Relaxed structures: P42/mnm MgF2(100) on P3121 GeO2(10-11)

5 cells of MgF2(100) on 2 of GeO2(10-11), with [01-2] along [2-1-1-3]; the film is strained by +2.1% and −1.5% in the plane and −0.4% along its normal. The learned potential PET-MAD placed the film on the substrate, for up to three pairs of terminations. DFT then relaxed up to 6 Å on each side of the interface, with the rest of the substrate held and the rest of the film rigid, and the same atoms of each slab alone.

The strained slab of P42/mnm MgF2(100) alone (80 F and 40 Mg atoms), relaxed in r2SCAN+rVV10:
120
Lattice="2.4638 7.081 0 -9.855 0 0 0 0 32" pbc="T T F"
F -0.675 1.274 6.98
F -6.096 2.69 6.98
F -1.661 4.106 6.98
F -7.081 5.522 6.98
F -2.647 6.938 6.98
Mg -6.183 1.074 7.951
Mg -1.748 2.49 7.951
Mg -7.169 3.906 7.951
Mg -2.734 5.322 7.951
Mg 1.701 6.739 7.951
F -2.284 0.729 8.792
F -7.705 2.145 8.792
F -3.27 3.561 8.792
F 1.165 4.977 8.792
F -4.255 6.394 8.792
F -9.368 0.036 9.398
F -4.932 1.452 9.397
F -0.498 2.868 9.397
F -5.918 4.284 9.398
F -1.483 5.701 9.397
Mg -3.528 0.342 10.266
Mg -8.948 1.758 10.266
Mg -4.513 3.174 10.266
Mg -0.079 4.591 10.266
Mg -5.499 6.007 10.266
F -7.561 0.642 11.158
F -3.126 2.058 11.157
F -8.546 3.474 11.158
F -4.111 4.89 11.158
F 0.323 6.306 11.158
F -0.419 1.348 11.679
F -5.84 2.764 11.678
F -1.405 4.18 11.678
F -6.825 5.596 11.678
F -2.39 7.013 11.678
Mg -6.234 1.051 12.574
Mg -1.799 2.468 12.574
Mg -7.219 3.884 12.574
Mg -2.785 5.3 12.574
Mg 1.65 6.716 12.574
F -2.191 0.754 13.465
F -7.611 2.17 13.465
F -3.176 3.587 13.465
F 1.259 5.003 13.465
F -4.162 6.419 13.465
F -9.332 0.048 13.964
F -4.898 1.464 13.964
F -0.463 2.881 13.964
F -5.883 4.297 13.964
F -1.448 5.713 13.964
Mg -3.524 0.343 14.858
Mg -8.944 1.759 14.858
Mg -4.51 3.175 14.858
Mg -0.075 4.592 14.858
Mg -5.495 6.008 14.858
F -7.571 0.638 15.754
F -3.136 2.054 15.754
F -8.556 3.47 15.754
F -4.121 4.886 15.754
F 0.313 6.302 15.754
F -0.424 1.346 16.25
F -5.845 2.762 16.25
F -1.41 4.179 16.25
F -6.83 5.595 16.25
F -2.395 7.011 16.25
Mg -6.234 1.051 17.144
Mg -1.799 2.468 17.144
Mg -7.219 3.884 17.144
Mg -2.785 5.3 17.144
Mg 1.65 6.716 17.144
F -2.191 0.754 18.035
F -7.611 2.17 18.035
F -3.176 3.587 18.035
F 1.259 5.003 18.035
F -4.162 6.419 18.035
F -9.332 0.048 18.534
F -4.898 1.464 18.534
F -0.463 2.881 18.534
F -5.883 4.297 18.534
F -1.448 5.713 18.534
Mg -3.524 0.343 19.428
Mg -8.944 1.759 19.428
Mg -4.51 3.175 19.428
Mg -0.075 4.592 19.428
Mg -5.495 6.008 19.428
F -7.565 0.638 20.325
F -3.13 2.054 20.325
F -8.55 3.471 20.325
F -4.116 4.887 20.325
F 0.319 6.303 20.325
F -0.414 1.35 20.842
F -5.835 2.766 20.842
F -1.4 4.182 20.842
F -6.82 5.598 20.842
F -2.385 7.015 20.842
Mg -6.236 1.051 21.727
Mg -1.801 2.467 21.727
Mg -7.221 3.883 21.727
Mg -2.786 5.299 21.727
Mg 1.649 6.715 21.727
F -2.217 0.745 22.608
F -7.637 2.161 22.608
F -3.202 3.578 22.608
F 1.232 4.994 22.608
F -4.188 6.41 22.608
F -9.427 0.023 23.205
F -4.992 1.439 23.205
F -0.558 2.855 23.205
F -5.978 4.271 23.205
F -1.543 5.687 23.205
Mg -3.473 0.368 24.048
Mg -8.894 1.784 24.048
Mg -4.459 3.201 24.048
Mg -0.024 4.617 24.048
Mg -5.444 6.033 24.048
F -7.842 0.56 25.043
F -3.407 1.977 25.043
F 1.027 3.393 25.043
F -4.393 4.809 25.043
F 0.042 6.225 25.043
